Relaxed surfaces of ON2Ti6 (P42/mnm)

Miller indices refer to the conventional cell with roughly a = 4.9 Å, c = 9.1 Å. A slab's termination, or an adsorbate's site, needn't be the most stable one. Unless it was free, the lattice is the bulk crystal's, which may come from another functional.

A (110) slab (24 N, 12 O and 72 Ti atoms), relaxed in r2SCAN with the first 42 atoms held:
108
Lattice="9.0367 0 0 0 13.9673 0 0 0 25.2056" pbc="T T F"
Ti 0 3.492 10.842
Ti 0 10.476 10.842
Ti 3.004 3.492 10.872
Ti 6.033 3.492 10.872
Ti 3.004 10.476 10.872
Ti 6.033 10.476 10.872
Ti 0 0 11.52
Ti 3.004 0 11.49
Ti 6.033 0 11.49
Ti 0 6.984 11.52
Ti 3.004 6.984 11.49
Ti 6.033 6.984 11.49
N 1.51 0 12.927
O 4.518 0 12.927
N 7.526 0 12.927
Ti 1.514 2.055 12.927
Ti 4.518 2.085 12.927
Ti 7.522 2.055 12.927
O 0 3.492 12.927
N 3.008 3.492 12.927
N 6.029 3.492 12.927
Ti 1.514 4.929 12.927
Ti 4.518 4.899 12.927
Ti 7.522 4.929 12.927
N 1.51 6.984 12.927
O 4.518 6.984 12.927
N 7.526 6.984 12.927
Ti 1.514 9.039 12.927
Ti 7.522 9.039 12.927
Ti 4.518 9.069 12.927
O 0 10.476 12.927
N 3.008 10.476 12.927
N 6.029 10.476 12.927
Ti 1.514 11.912 12.927
Ti 4.518 11.882 12.927
Ti 7.522 11.912 12.927
Ti 0 0 14.334
Ti 0 6.984 14.334
Ti 3.004 0 14.364
Ti 6.033 0 14.364
Ti 3.004 6.984 14.364
Ti 6.033 6.984 14.364
Ti 0 13.947 7.535
Ti 2.981 13.952 7.555
Ti 6.055 13.952 7.555
Ti 0 3.301 8.086
Ti 2.983 3.329 8.089
Ti 6.054 3.329 8.089
Ti 2.982 10.644 8.089
Ti 6.055 10.644 8.089
Ti 0 10.674 8.085
O 0 6.984 9.317
N 3.016 6.985 9.319
N 6.021 6.985 9.319
N 1.503 3.479 9.404
O 4.518 3.468 9.394
N 7.533 3.479 9.404
Ti 1.526 5.571 9.408
Ti 4.518 5.592 9.407
Ti 7.51 5.571 9.408
Ti 1.527 8.395 9.406
Ti 4.518 8.376 9.405
Ti 7.51 8.395 9.406
N 1.503 10.487 9.406
O 4.518 10.499 9.395
N 7.534 10.487 9.406
O 0 0 9.522
N 3.006 0 9.499
N 6.03 0 9.499
Ti 1.511 1.424 9.529
Ti 4.518 1.404 9.505
Ti 7.526 1.424 9.529
Ti 1.51 12.54 9.536
Ti 7.527 12.54 9.536
Ti 4.518 12.561 9.511
Ti 0 3.486 15.012
Ti 3.038 3.487 14.974
Ti 5.999 3.487 14.974
Ti 0 10.475 15.018
Ti 3.006 10.475 14.998
Ti 6.031 10.475 14.998
Ti 1.512 5.468 16.246
Ti 7.525 5.468 16.246
Ti 1.512 1.512 16.251
Ti 4.518 1.48 16.28
Ti 7.525 1.512 16.251
N 1.546 3.489 16.338
N 7.491 3.489 16.338
Ti 4.518 5.499 16.272
O 4.518 3.489 16.387
Ti 1.529 8.315 16.433
Ti 4.518 8.288 16.441
Ti 7.507 8.315 16.433
N 1.499 10.473 16.412
O 4.518 10.473 16.425
N 7.538 10.473 16.412
Ti 1.529 12.634 16.434
Ti 7.507 12.634 16.434
Ti 4.518 12.66 16.443
O 0 0.137 16.539
N 3.016 0.139 16.526
N 6.021 0.139 16.526
O 0 6.841 16.534
N 3.016 6.84 16.521
N 6.021 6.84 16.521
Ti 0 10.471 17.713
Ti 2.98 10.472 17.702
Ti 6.056 10.472 17.702

A (110) slab (12 N, 6 O and 36 Ti atoms), relaxed in r2SCAN:
54
Lattice="6.9837 0 0 0 9.0367 0 0 0 24.5576" pbc="T T F"
Ti 0 0 7.499
Ti 0 2.981 7.508
Ti 0 6.056 7.508
O 3.492 0 8.706
N 3.492 3.014 8.711
N 3.492 6.022 8.711
N 0 1.5 8.807
Ti 2.094 1.524 8.8
Ti 4.89 1.524 8.8
O 0 4.518 8.795
Ti 2.113 4.518 8.8
Ti 4.871 4.518 8.8
N 0 7.537 8.807
Ti 2.094 7.513 8.8
Ti 4.89 7.513 8.8
Ti 0 0 10.202
Ti 0 3.004 10.223
Ti 0 6.033 10.223
Ti 3.492 3.003 10.849
Ti 3.492 6.033 10.849
Ti 3.492 0 10.868
O 0 0 12.279
Ti 1.437 1.515 12.279
N 3.492 1.509 12.279
Ti 5.546 1.515 12.279
N 0 3.009 12.279
Ti 1.406 4.518 12.279
O 3.492 4.518 12.279
Ti 5.577 4.518 12.279
N 0 6.028 12.279
Ti 1.437 7.521 12.279
N 3.492 7.528 12.279
Ti 5.546 7.521 12.279
Ti 3.492 0 13.689
Ti 3.492 3.003 13.709
Ti 3.492 6.033 13.709
Ti 0 3.004 14.335
Ti 0 6.033 14.335
Ti 0 0 14.356
N 0 1.5 15.75
Ti 2.094 1.524 15.757
Ti 4.89 1.524 15.757
N 3.492 3.014 15.847
O 0 4.518 15.763
Ti 2.113 4.518 15.757
Ti 4.871 4.518 15.757
N 3.492 6.022 15.847
N 0 7.537 15.75
Ti 2.094 7.513 15.757
Ti 4.89 7.513 15.757
O 3.492 0 15.852
Ti 0 2.981 17.05
Ti 0 6.056 17.05
Ti 0 0 17.059

A (113) slab (20 N, 10 O and 60 Ti atoms), relaxed in r2SCAN with the first 36 atoms held:
90
Lattice="6.9837 0 0 3.4918 13.8347 0 0 0 25.1885" pbc="T T F"
Ti 3.492 2.852 10.579
Ti 6.984 7.481 10.553
Ti 3.492 12.065 10.567
Ti 2.085 0.307 10.775
Ti 4.899 0.307 10.775
O 6.984 0.307 10.775
Ti 1.437 4.914 10.768
N 3.492 4.916 10.771
Ti 5.547 4.914 10.768
Ti 4.929 9.536 10.781
N 6.984 9.533 10.778
Ti 9.039 9.536 10.781
Ti 6.984 2.385 10.983
Ti 3.492 6.968 10.996
Ti 6.984 11.597 10.97
N 3.492 1.294 11.918
O 6.984 5.903 11.915
N 3.492 10.511 11.912
Ti 3.492 4.837 12.834
Ti 6.984 9.421 12.847
Ti 6.984 0.208 12.86
Ti 2.055 2.27 13.049
Ti 4.929 2.27 13.049
N 6.984 2.272 13.052
N 3.492 6.889 13.059
Ti 5.547 6.892 13.062
Ti 8.421 6.892 13.062
Ti 4.899 11.498 13.055
O 6.984 11.498 13.055
Ti 9.069 11.498 13.055
Ti 6.984 4.324 13.277
Ti 3.492 8.953 13.251
Ti 6.984 13.575 13.263
O 3.492 3.259 14.196
N 6.984 7.867 14.193
N 3.492 12.485 14.199
N 6.984 2.014 7.616
O 6.984 11.195 7.574
N 3.492 6.613 7.68
O 3.492 2.918 8.325
N 6.984 7.544 8.341
Ti 6.984 5.525 8.415
N 3.492 12.147 8.35
Ti 3.492 0.882 8.476
Ti 3.492 10.18 8.458
Ti 5.561 12.123 8.549
Ti 8.407 12.123 8.549
Ti 6.984 0.385 8.639
Ti 1.406 2.907 8.572
Ti 5.578 2.907 8.572
Ti 2.037 7.521 8.579
Ti 4.947 7.521 8.579
Ti 3.492 4.993 8.655
Ti 6.984 9.606 8.674
N 6.984 3.921 9.632
O 3.492 8.521 9.64
N 6.984 13.125 9.634
Ti 6.984 2.191 15.126
Ti 3.492 6.779 15.142
Ti 6.984 11.396 15.157
N 6.984 4.238 15.331
O 3.492 8.848 15.336
Ti 5.567 8.859 15.346
Ti 8.401 8.859 15.346
N 6.984 13.454 15.328
Ti 2.044 4.257 15.359
Ti 4.94 4.257 15.359
Ti 4.938 13.466 15.35
Ti 9.03 13.466 15.35
Ti 3.492 1.703 15.56
Ti 6.984 6.327 15.559
Ti 3.492 10.953 15.557
O 6.984 0.632 16.479
N 3.492 5.233 16.476
N 6.984 9.851 16.476
Ti 6.984 4.163 17.347
Ti 3.492 8.819 17.38
Ti 6.984 13.428 17.358
Ti 1.484 1.634 17.494
Ti 5.5 1.634 17.494
Ti 2.039 6.218 17.494
Ti 4.944 6.218 17.494
Ti 5.523 10.824 17.515
Ti 8.444 10.824 17.515
Ti 3.492 3.67 17.725
Ti 6.984 8.306 17.703
Ti 3.492 12.862 17.715
N 3.492 1.643 17.809
O 6.984 6.254 17.849
N 3.492 10.864 17.811

A (210) slab (20 N, 10 O and 60 Ti atoms), relaxed in r2SCAN with the first 30 atoms held:
90
Lattice="9.0367 0 0 0 11.0422 0 0 0 25.0924" pbc="T T F"
N 1.51 1.104 11.117
O 4.518 1.104 11.117
N 7.526 1.104 11.117
Ti 1.514 3.054 11.767
Ti 4.518 3.082 11.776
Ti 7.522 3.054 11.767
Ti 0 8.174 11.991
Ti 3.004 8.184 11.962
Ti 6.033 8.184 11.962
O 0 4.417 12.221
N 3.008 4.417 12.221
N 6.029 4.417 12.221
Ti 3.004 0.65 12.48
Ti 6.033 0.65 12.48
Ti 0 0.659 12.452
Ti 1.514 5.78 12.676
Ti 4.518 5.752 12.666
Ti 7.522 5.78 12.676
N 1.51 7.73 13.325
O 4.518 7.73 13.325
N 7.526 7.73 13.325
Ti 1.514 9.679 13.975
Ti 4.518 9.707 13.985
Ti 7.522 9.679 13.975
Ti 0 3.758 14.199
Ti 3.004 3.767 14.171
Ti 6.033 3.767 14.171
O 0 0 14.43
N 3.008 0 14.43
N 6.029 0 14.43
Ti 4.518 0.662 7.601
Ti 1.521 0.618 7.652
Ti 7.515 0.618 7.652
O 0 2.017 7.662
N 3.015 2.021 7.686
N 6.022 2.021 7.686
Ti 0 6.004 7.658
Ti 2.984 5.992 7.659
Ti 6.053 5.992 7.659
Ti 0 9.223 7.992
Ti 2.987 9.192 8.02
Ti 6.05 9.192 8.02
Ti 1.524 3.439 8.132
Ti 4.518 3.415 8.133
Ti 7.512 3.439 8.132
O 4.518 5.45 8.847
N 1.502 5.439 8.853
N 7.535 5.439 8.853
Ti 1.516 7.393 9.649
Ti 4.518 7.419 9.643
Ti 7.52 7.393 9.649
Ti 0 1.631 9.798
Ti 3 1.638 9.788
Ti 6.036 1.638 9.788
O 0 8.815 10.009
N 3.006 8.816 10.006
N 6.03 8.816 10.006
Ti 0 4.959 10.188
Ti 3.004 4.965 10.217
Ti 6.033 4.965 10.217
Ti 4.518 10.178 10.336
Ti 1.509 10.205 10.37
Ti 7.528 10.205 10.37
Ti 0 7.193 14.645
Ti 1.519 1.416 14.726
Ti 4.518 1.384 14.746
Ti 7.518 1.416 14.726
Ti 2.994 7.197 14.66
Ti 6.043 7.197 14.66
N 1.504 3.322 15.554
O 4.518 3.315 15.561
N 7.533 3.322 15.554
Ti 1.533 5.298 16.248
Ti 7.504 5.298 16.248
Ti 4.518 5.333 16.253
Ti 0 10.741 16.539
Ti 3.041 10.745 16.514
Ti 5.996 10.745 16.514
Ti 0 2.745 16.749
Ti 2.985 2.755 16.749
Ti 6.051 2.755 16.749
O 0 6.678 16.795
N 3.025 6.702 16.772
N 6.012 6.702 16.772
Ti 1.507 8.044 16.865
Ti 4.518 8.046 16.879
Ti 7.53 8.044 16.865
N 1.534 9.886 17.262
N 7.502 9.886 17.262
O 4.518 9.906 17.423

A (001) slab (8 N, 4 O and 24 Ti atoms), relaxed in r2SCAN with the first 18 atoms held:
36
Lattice="4.9382 0 0 0 4.9382 0 0 0 31.2629" pbc="T T F"
Ti 3.922 1.016 11.872
N 2.469 2.469 11.868
Ti 1.016 3.922 11.872
N 0 0 13.366
Ti 1.453 1.453 13.362
Ti 3.485 3.485 13.362
Ti 3.943 0.995 14.876
O 2.469 2.469 14.876
Ti 0.995 3.943 14.876
N 0 0 16.387
Ti 1.453 1.453 16.391
Ti 3.485 3.485 16.391
Ti 3.922 1.016 17.88
N 2.469 2.469 17.884
Ti 1.016 3.922 17.88
O 0 0 19.395
Ti 1.474 1.474 19.395
Ti 3.464 3.464 19.395
N 0 0 7.388
Ti 1.343 1.343 7.459
Ti 3.596 3.596 7.459
N 2.469 2.469 8.751
Ti 3.915 1.023 8.86
Ti 1.023 3.915 8.86
Ti 1.472 1.472 10.342
Ti 3.467 3.467 10.342
O 0 0 10.375
Ti 3.916 1.022 20.934
N 2.469 2.469 20.885
Ti 1.022 3.916 20.934
Ti 1.459 1.459 22.407
Ti 3.479 3.479 22.407
N 0 0 22.475
Ti 3.836 1.102 23.766
Ti 1.102 3.836 23.766
O 2.469 2.469 23.914

A (103) slab (16 N, 8 O and 48 Ti atoms), relaxed in r2SCAN:
72
Lattice="4.9382 0 0 0 17.3532 0 0 0 23.9502" pbc="T T F"
Ti 4.006 1.325 7.644
Ti 3.385 4.169 7.63
Ti 3.401 10.001 7.644
Ti 4.022 12.846 7.63
Ti 3.984 7.024 7.662
Ti 3.423 15.701 7.662
O 2.426 0.14 8.033
N 0.049 3.049 8.037
N 2.396 5.936 8.035
O 0.043 8.816 8.033
N 2.42 11.725 8.037
N 0.073 14.613 8.035
Ti 1.578 1.949 8.829
Ti 0.868 4.842 8.814
Ti 1.584 7.716 8.842
Ti 0.891 10.626 8.829
Ti 1.601 13.519 8.814
Ti 0.886 16.392 8.842
Ti 3.426 0.064 9.991
Ti 3.991 2.94 9.993
Ti 3.379 5.854 10.002
Ti 3.981 8.74 9.991
Ti 3.417 11.617 9.993
Ti 4.028 14.531 10.002
N 2.462 1.797 10.692
O 0.003 4.688 10.695
N 2.451 7.587 10.7
N 0.007 10.474 10.692
O 2.466 13.365 10.695
N 0.018 16.263 10.7
Ti 0.964 0.624 11.401
Ti 1.536 3.504 11.418
Ti 0.938 6.422 11.414
Ti 1.505 9.301 11.401
Ti 0.933 12.181 11.418
Ti 1.532 15.099 11.414
Ti 3.402 1.691 12.532
Ti 3.974 4.572 12.549
Ti 3.407 7.45 12.536
Ti 4.005 10.368 12.532
Ti 3.433 13.248 12.549
Ti 4.001 16.127 12.536
O 4.935 0.508 13.255
N 2.476 3.398 13.259
N 4.92 6.286 13.25
O 2.472 9.184 13.255
N 4.931 12.075 13.259
N 2.487 14.962 13.25
Ti 0.91 8.019 13.948
Ti 1.559 16.695 13.948
Ti 0.947 2.256 13.957
Ti 1.512 5.132 13.959
Ti 1.522 10.932 13.957
Ti 0.957 13.809 13.959
Ti 4.07 0.354 15.136
Ti 3.361 3.247 15.121
Ti 4.053 6.157 15.108
Ti 3.337 9.03 15.136
Ti 4.047 11.924 15.121
Ti 3.355 14.834 15.108
N 4.889 2.147 15.913
O 2.512 5.056 15.917
N 4.865 7.936 15.915
N 2.519 10.824 15.913
O 4.895 13.733 15.917
N 2.542 16.613 15.915
Ti 1.553 1.027 16.32
Ti 0.932 3.871 16.306
Ti 1.515 6.848 16.288
Ti 0.916 9.703 16.32
Ti 1.537 12.548 16.306
Ti 0.954 15.525 16.288

A (101) slab (12 N, 6 O and 36 Ti atoms), relaxed in r2SCAN with the first 18 atoms held:
54
Lattice="4.9382 0 0 0 10.2979 0 0 0 26.572" pbc="T T F"
Ti 1.453 2.229 11.683
Ti 1.016 7.378 11.683
O 2.469 0.413 11.849
O 0 5.562 11.849
Ti 3.922 3.746 12.014
Ti 3.485 8.895 12.014
Ti 1.474 4.855 13.143
Ti 0.995 10.004 13.143
N 2.469 3.052 13.291
N 0 8.201 13.291
Ti 3.485 1.254 13.467
Ti 3.922 6.403 13.467
Ti 1.016 2.352 14.564
Ti 1.453 7.501 14.564
N 0 0.554 14.74
N 2.469 5.703 14.74
Ti 3.464 3.901 14.889
Ti 3.943 9.05 14.889
Ti 1.354 4.488 7.549
Ti 1.115 9.637 7.549
O 2.431 2.861 7.553
O 0.038 8.01 7.553
Ti 3.499 1.251 7.699
Ti 3.908 6.4 7.699
N 4.901 0.31 8.866
Ti 1.068 2.063 8.868
N 2.506 5.459 8.866
Ti 1.401 7.212 8.868
Ti 3.611 3.692 9.032
Ti 3.796 8.841 9.032
Ti 1.131 4.703 10.273
Ti 1.338 9.852 10.273
N 0.017 2.946 10.412
N 2.452 8.095 10.412
Ti 3.897 1.162 10.503
Ti 3.51 6.311 10.503
Ti 1.054 4.979 16.068
Ti 1.415 10.128 16.068
O 4.911 3.181 16.178
O 2.496 8.33 16.178
Ti 3.823 1.383 16.3
Ti 3.584 6.532 16.3
Ti 1.332 2.392 17.562
Ti 1.138 7.541 17.562
N 2.427 0.659 17.729
Ti 3.859 4.07 17.727
N 0.042 5.808 17.729
Ti 3.548 9.219 17.727
Ti 1.438 4.842 18.947
Ti 1.031 9.99 18.947
N 2.488 3.243 18.982
N 4.919 8.392 18.982
Ti 3.547 1.627 19.066
Ti 3.86 6.776 19.066

A (102) slab (16 N, 8 O and 48 Ti atoms), relaxed in r2SCAN with the first 28 atoms held:
72
Lattice="4.9382 0 0 0 13.3867 0 0 0 28.329" pbc="T T F"
N 2.469 13.002 11.667
Ti 3.943 8.416 11.786
Ti 1.474 1.369 12.11
N 0 10.17 12.229
Ti 3.485 5.557 12.35
Ti 1.016 11.928 12.645
O 2.469 7.329 12.782
Ti 3.922 2.729 12.918
Ti 1.453 9.101 13.213
N 0 4.487 13.334
Ti 3.464 13.288 13.453
Ti 0.995 6.241 13.777
N 2.469 1.655 13.896
Ti 3.922 10.429 14.017
Ti 1.453 3.413 14.312
O 0 12.2 14.448
Ti 3.485 7.601 14.585
Ti 1.016 0.585 14.88
N 2.469 9.359 15.001
Ti 3.943 4.773 15.12
Ti 1.474 11.113 15.444
N 0 6.527 15.563
Ti 3.485 1.913 15.684
Ti 1.016 8.285 15.979
O 2.469 3.685 16.115
Ti 3.922 12.473 16.251
Ti 1.453 5.457 16.546
N 0 0.844 16.667
Ti 3.911 4.254 7.661
O 0.127 5.894 7.813
Ti 3.414 1.396 8.186
N 2.39 3.171 8.268
Ti 0.911 7.711 8.296
Ti 4.037 12.003 8.702
N 0.072 0.365 8.799
Ti 1.493 4.951 8.865
Ti 3.332 9.18 9.201
Ti 0.903 2.222 9.269
O 2.442 10.993 9.373
Ti 3.856 6.278 9.523
Ti 1.567 12.812 9.828
N 4.867 8.112 9.955
Ti 3.435 3.475 10.184
Ti 0.901 9.947 10.315
N 2.449 5.288 10.622
Ti 3.962 0.634 10.725
Ti 1.398 7.054 10.947
O 0.01 2.442 11.133
Ti 3.467 11.218 11.272
Ti 0.998 4.214 11.557
Ti 3.454 9.66 16.773
Ti 0.972 2.624 17.064
N 2.481 11.41 17.211
Ti 3.891 6.771 17.369
Ti 1.487 13.202 17.622
O 4.914 8.572 17.724
Ti 3.383 3.884 18.054
Ti 0.995 10.391 18.169
N 2.423 5.734 18.395
Ti 4.054 1.055 18.503
Ti 1.409 7.544 18.804
N 4.895 2.871 18.99
Ti 3.408 11.635 19.044
Ti 0.878 4.655 19.149
O 2.54 0.118 19.538
Ti 3.955 8.932 19.48
Ti 1.547 1.923 19.623
Ti 3.407 6.17 20.079
N 4.887 10.687 20.078
Ti 0.969 12.407 20.156
N 2.579 7.921 20.467
Ti 1.451 9.526 20.729

A (112) slab (16 N, 8 O and 48 Ti atoms), relaxed in r2SCAN with the first 29 atoms held:
72
Lattice="6.9837 0 0 0 11.4207 0 0 0 25.528" pbc="T T F"
O 0 2.88 10.813
O 0 8.59 10.813
Ti 2.085 8.59 10.813
Ti 4.899 8.59 10.813
Ti 0 6.513 11.024
Ti 3.492 6.136 11.513
Ti 1.437 4.078 11.739
N 3.492 4.075 11.736
Ti 5.547 4.078 11.739
N 3.492 9.785 11.736
Ti 3.492 2.02 11.926
Ti 0 1.605 12.463
Ti 2.055 10.967 12.65
Ti 4.929 10.967 12.65
N 0 5.26 12.652
N 0 10.97 12.652
Ti 0 8.91 12.876
Ti 3.492 8.532 13.365
O 3.492 0.745 13.576
Ti 1.407 6.455 13.576
O 3.492 6.455 13.576
Ti 5.577 6.455 13.576
Ti 3.492 4.378 13.787
Ti 0 4 14.276
N 0 1.94 14.499
Ti 2.055 1.943 14.502
Ti 4.929 1.943 14.502
N 0 7.65 14.499
Ti 0 11.305 14.689
Ti 0 1.62 7.474
O 3.492 10.633 7.846
Ti 3.492 1.209 7.906
O 3.492 5.089 8.244
Ti 1.441 10.726 8.18
Ti 5.542 10.726 8.18
Ti 3.492 8.684 8.411
N 0 6.158 8.82
Ti 0 8.25 8.795
N 0 0.474 9.027
Ti 2.065 6.212 8.992
Ti 4.918 6.212 8.992
Ti 0 4.171 9.259
Ti 3.492 3.802 9.69
N 3.492 1.736 9.839
Ti 1.451 1.67 9.898
Ti 5.533 1.67 9.898
N 3.492 7.379 9.899
Ti 3.492 11.03 10.105
Ti 0 10.652 10.604
Ti 3.492 10.899 15.209
N 3.492 3.146 15.429
Ti 1.438 8.816 15.449
N 3.492 8.828 15.412
Ti 5.546 8.816 15.449
Ti 3.492 6.777 15.648
Ti 0 6.377 16.141
Ti 2.078 4.378 16.28
Ti 4.906 4.378 16.28
O 0 10.062 16.314
O 0 4.318 16.398
Ti 0 2.275 16.565
Ti 3.492 1.816 16.92
Ti 1.468 11.247 17.168
Ti 5.515 11.247 17.168
N 3.492 5.443 17.374
Ti 3.492 9.162 17.425
N 3.492 11.269 17.429
N 0 0.876 17.862
Ti 0 8.721 17.876
Ti 2.021 6.749 17.974
Ti 4.963 6.749 17.974
N 0 6.874 18.245

A (111) slab (16 N, 8 O and 48 Ti atoms), relaxed in r2SCAN with the first 26 atoms held:
72
Lattice="6.9837 0 0 3.4918 9.6879 0 0 0 27.4709" pbc="T T F"
Ti 6.984 4.887 11.441
N 3.492 1.547 11.691
Ti 3.492 7.922 11.919
Ti 2.085 2.956 12.236
Ti 4.899 2.956 12.236
O 6.984 2.956 12.236
Ti 6.984 7.678 12.552
N 3.492 4.365 12.78
Ti 6.984 1.026 13.03
Ti 4.929 5.758 13.318
N 6.984 5.762 13.32
Ti 9.039 5.758 13.318
Ti 3.492 0.803 13.607
O 3.492 7.171 13.864
Ti 6.984 3.851 14.122
Ti 4.929 8.583 14.41
N 6.984 8.58 14.409
Ti 9.039 8.583 14.41
Ti 3.492 3.628 14.698
N 6.984 0.289 14.948
Ti 6.984 6.664 15.177
Ti 1.407 1.697 15.493
O 3.492 1.697 15.493
Ti 5.577 1.697 15.493
Ti 3.492 6.419 15.809
N 6.984 3.106 16.037
O 6.984 0.203 7.484
Ti 6.984 6.397 7.779
N 3.492 1.244 7.929
Ti 1.42 1.399 8.035
Ti 5.564 1.399 8.035
N 6.984 2.848 8.315
Ti 3.492 6.052 8.274
Ti 6.984 9.181 8.789
O 3.492 4.202 8.879
Ti 5.572 4.198 9.032
Ti 8.395 4.198 9.032
Ti 3.492 8.995 9.263
N 6.984 5.604 9.542
Ti 3.492 2.306 9.744
N 3.492 7.053 10
Ti 5.536 6.992 10.089
Ti 8.432 6.992 10.089
Ti 6.984 2.072 10.355
O 6.984 8.409 10.663
Ti 3.492 5.105 10.876
Ti 2.058 0.169 11.111
Ti 4.926 0.169 11.111
N 6.984 0.156 11.137
Ti 6.984 9.46 16.288
N 3.492 4.483 16.582
Ti 5.551 4.49 16.601
Ti 8.416 4.49 16.601
Ti 3.492 9.235 16.856
O 6.984 5.926 17.065
Ti 3.492 2.582 17.387
Ti 5.537 7.346 17.637
Ti 8.43 7.346 17.637
N 3.492 7.3 17.723
Ti 6.984 2.351 17.992
N 6.984 8.736 18.188
Ti 3.492 5.34 18.408
Ti 2.083 0.462 18.712
Ti 4.9 0.462 18.712
O 6.984 0.434 18.848
Ti 6.984 5.169 18.954
N 3.492 1.822 19.429
Ti 3.492 8.26 19.461
Ti 2.018 3.23 19.64
Ti 4.966 3.23 19.64
N 6.984 3.455 19.846
Ti 6.984 7.93 19.943

A (211) slab (20 N, 10 O and 60 Ti atoms), relaxed in r2SCAN with the first 32 atoms held:
90
Lattice="10.2979 0 0 4.7361 9.9749 0 0 0 25.1888" pbc="T T F"
Ti 8.359 6.53 10.718
Ti 9.591 2.051 10.955
Ti 3.21 6.746 11.097
O 5.149 3.667 11.179
O 12.666 8.655 11.179
Ti 7.088 0.588 11.261
Ti 11.005 5.284 11.403
Ti 1.939 0.805 11.641
Ti 5.856 5.521 11.82
N 7.788 2.414 11.893
N 5.008 7.401 11.893
Ti 14.482 9.301 11.98
Ti 3.333 4.026 12.144
Ti 9.333 9.518 12.36
Ti 8.482 4.243 12.523
N 10.439 1.155 12.61
N 7.658 6.143 12.61
Ti 6.81 8.023 12.684
Ti 5.991 2.764 12.863
Ti 11.959 8.26 13.1
Ti 11.14 2.981 13.242
O 10.298 4.889 13.324
O 7.517 9.877 13.324
Ti 9.456 6.798 13.406
Ti 8.637 1.519 13.548
Ti 4.307 7.014 13.786
Ti 3.488 1.756 13.965
N 2.64 3.636 14.038
N 10.157 8.624 14.038
Ti 12.114 5.536 14.125
Ti 0.965 0.261 14.289
Ti 6.965 5.753 14.505
Ti 6.653 8.418 7.517
N 5.17 4.855 7.628
Ti 4.413 6.649 7.632
Ti 5.779 3.029 7.795
Ti 3.277 1.258 7.88
N 7.633 0.114 7.998
N 7.661 3.608 8.214
Ti 9.382 7.161 8.206
N 4.861 8.607 8.217
Ti 8.397 1.766 8.446
Ti 6.909 5.524 8.379
Ti 5.817 0.002 8.454
O 10.261 2.37 8.937
Ti 12.033 5.943 8.892
O 7.555 7.43 9.027
Ti 0.789 0.433 9.067
Ti 9.438 4.319 9.071
Ti 13.332 8.817 9.106
Ti 4.333 4.585 9.491
N 2.598 1.175 9.741
N 10.18 6.164 9.724
Ti 1.741 3.066 9.805
Ti 8.185 9.247 9.805
Ti 5.706 7.704 9.996
Ti 7.01 3.389 10.266
Ti 4.464 1.811 10.437
N 2.513 4.901 10.422
Ti 10.806 7.98 10.508
N 10.045 9.905 10.458
N 5.274 2.374 14.744
Ti 4.476 4.284 14.728
Ti 6.102 0.48 14.758
N 12.808 7.386 14.801
Ti 8.323 8.897 14.967
Ti 9.587 4.581 15.24
Ti 7.12 3.054 15.422
O 7.971 1.135 15.479
O 5.128 6.115 15.511
Ti 13.587 9.213 15.457
Ti 10.979 7.701 15.694
Ti 2.011 3.463 16.08
Ti 9.796 1.866 16.16
N 7.766 4.864 16.187
Ti 5.88 8.008 16.161
Ti 3.245 6.32 16.334
N 5.039 9.912 16.315
Ti 4.717 2.27 16.716
Ti 2.146 0.538 16.806
Ti 8.403 6.74 16.845
N 10.468 3.658 17.002
Ti 5.99 5.089 17.025
N 7.662 8.703 17.011
O 2.897 2.201 17.335
Ti 7.206 1.079 17.356
Ti 9.572 9.277 17.376
Ti 10.914 5.615 17.511
O 10.151 7.431 17.61
Ti 8.655 3.896 17.701
